Relaxed point defects in Ta5Mo4Fe (P4/mmm)

Each is one defect in a periodic cell, named by the atoms that it adds and removes. Nearby atoms may have rearranged, and its site needn't be the most stable one. Unless it was free, the lattice is the bulk crystal's, which may come from another functional.

Mg in place of one Ta atom (Fe16MgMo64Ta79, net moment 1.8 μB), relaxed in r2SCAN:
160
Lattice="6.3975 6.3975 0 6.3975 -6.3975 0 0 0 -31.739" pbc="T T T"
Ta 0 0 -31.734
Mo 4.799 -4.799 -30.122
Mo 1.598 -1.598 -30.122
Mo 4.798 -1.599 -30.127
Mo 7.997 -1.599 -30.127
Mo 1.598 1.598 -30.122
Mo 4.798 1.599 -30.127
Mo 7.997 1.599 -30.127
Mo 4.799 4.799 -30.122
Ta 3.199 -3.199 -28.523
Ta 6.397 -3.203 -28.503
Ta 0 0 -28.49
Ta 3.194 0 -28.503
Ta 6.397 0 -28.501
Ta 9.601 0 -28.503
Ta 3.199 3.199 -28.523
Ta 6.397 3.203 -28.503
Mo 4.792 -4.792 -26.895
Mo 1.606 -1.606 -26.895
Mo 4.798 -1.6 -26.887
Mo 7.997 -1.6 -26.887
Mo 1.606 1.606 -26.895
Mo 4.798 1.6 -26.887
Mo 7.997 1.6 -26.887
Mo 4.792 4.792 -26.895
Ta 3.199 -3.199 -25.332
Ta 6.397 -3.224 -25.312
Ta 3.173 0 -25.312
Ta 6.397 0 -25.31
Ta 9.622 0 -25.312
Ta 3.199 3.199 -25.332
Ta 6.397 3.224 -25.312
Mg 0 0 -25.242
Fe 4.76 -4.76 -23.782
Fe 1.637 -1.637 -23.782
Fe 4.796 -1.602 -23.81
Fe 7.999 -1.602 -23.81
Fe 1.637 1.637 -23.782
Fe 4.796 1.602 -23.81
Fe 7.999 1.602 -23.81
Fe 4.76 4.76 -23.782
Ta 3.199 -3.199 -22.293
Ta 6.397 -3.197 -22.299
Ta 0 0 -22.317
Ta 3.2 0 -22.299
Ta 6.397 0 -22.3
Ta 9.595 0 -22.299
Ta 3.199 3.199 -22.293
Ta 6.397 3.197 -22.299
Mo 4.801 -4.801 -20.721
Mo 1.597 -1.597 -20.721
Mo 4.799 -1.599 -20.721
Mo 7.996 -1.599 -20.721
Mo 1.597 1.597 -20.721
Mo 4.799 1.599 -20.721
Mo 7.996 1.599 -20.721
Mo 4.801 4.801 -20.721
Ta 3.199 -3.199 -19.099
Ta 6.397 -3.198 -19.105
Ta 0 0 -19.109
Ta 3.199 0 -19.105
Ta 6.397 0 -19.105
Ta 9.596 0 -19.105
Ta 3.199 3.199 -19.099
Ta 6.397 3.198 -19.105
Mo 4.798 -4.798 -17.483
Mo 1.599 -1.599 -17.483
Mo 4.798 -1.599 -17.482
Mo 7.997 -1.599 -17.482
Mo 1.599 1.599 -17.483
Mo 4.798 1.599 -17.482
Mo 7.997 1.599 -17.482
Mo 4.798 4.798 -17.483
Ta 3.199 -3.199 -15.867
Ta 6.397 -3.199 -15.869
Ta 0 0 -15.869
Ta 3.198 0 -15.869
Ta 6.397 0 -15.87
Ta 9.596 0 -15.869
Ta 3.199 3.199 -15.867
Ta 6.397 3.199 -15.869
Mo 4.798 -4.798 -14.255
Mo 1.599 -1.599 -14.255
Mo 4.798 -1.599 -14.254
Mo 7.997 -1.599 -14.254
Mo 1.599 1.599 -14.255
Mo 4.798 1.599 -14.254
Mo 7.997 1.599 -14.254
Mo 4.798 4.798 -14.255
Ta 3.199 -3.199 -12.632
Ta 6.397 -3.199 -12.633
Ta 0 0 -12.633
Ta 3.199 0 -12.633
Ta 6.397 0 -12.633
Ta 9.596 0 -12.633
Ta 3.199 3.199 -12.632
Ta 6.397 3.199 -12.633
Mo 4.798 -4.798 -11.016
Mo 1.599 -1.599 -11.016
Mo 4.798 -1.599 -11.016
Mo 7.997 -1.599 -11.016
Mo 1.599 1.599 -11.016
Mo 4.798 1.599 -11.016
Mo 7.997 1.599 -11.016
Mo 4.798 4.798 -11.016
Ta 3.199 -3.199 -9.44
Ta 6.397 -3.199 -9.44
Ta 0 0 -9.441
Ta 3.199 0 -9.44
Ta 6.397 0 -9.439
Ta 9.596 0 -9.44
Ta 3.199 3.199 -9.44
Ta 6.397 3.199 -9.44
Fe 4.799 -4.799 -7.935
Fe 1.599 -1.599 -7.935
Fe 4.798 -1.6 -7.935
Fe 7.997 -1.6 -7.935
Fe 1.599 1.599 -7.935
Fe 4.798 1.6 -7.935
Fe 7.997 1.6 -7.935
Fe 4.799 4.799 -7.935
Ta 3.199 -3.199 -6.432
Ta 6.397 -3.199 -6.43
Ta 0 0 -6.43
Ta 3.198 0 -6.43
Ta 6.397 0 -6.429
Ta 9.597 0 -6.43
Ta 3.199 3.199 -6.432
Ta 6.397 3.199 -6.43
Mo 4.798 -4.798 -4.854
Mo 1.599 -1.599 -4.854
Mo 4.798 -1.599 -4.854
Mo 7.997 -1.599 -4.854
Mo 1.599 1.599 -4.854
Mo 4.798 1.599 -4.854
Mo 7.997 1.599 -4.854
Mo 4.798 4.798 -4.854
Ta 3.199 -3.199 -3.241
Ta 6.397 -3.199 -3.237
Ta 0 0 -3.235
Ta 3.198 0 -3.237
Ta 6.397 0 -3.234
Ta 9.597 0 -3.237
Ta 3.199 3.199 -3.241
Ta 6.397 3.199 -3.237
Mo 4.799 -4.799 -1.614
Mo 1.599 -1.599 -1.614
Mo 4.798 -1.6 -1.617
Mo 7.997 -1.6 -1.617
Mo 1.599 1.599 -1.614
Mo 4.798 1.6 -1.617
Mo 7.997 1.6 -1.617
Mo 4.799 4.799 -1.614
Ta 3.199 -3.199 -0.01
Ta 6.397 -3.199 0
Ta 3.198 0 0
Ta 6.397 0 0.002
Ta 9.597 0 0
Ta 3.199 3.199 -0.01
Ta 6.397 3.199 0
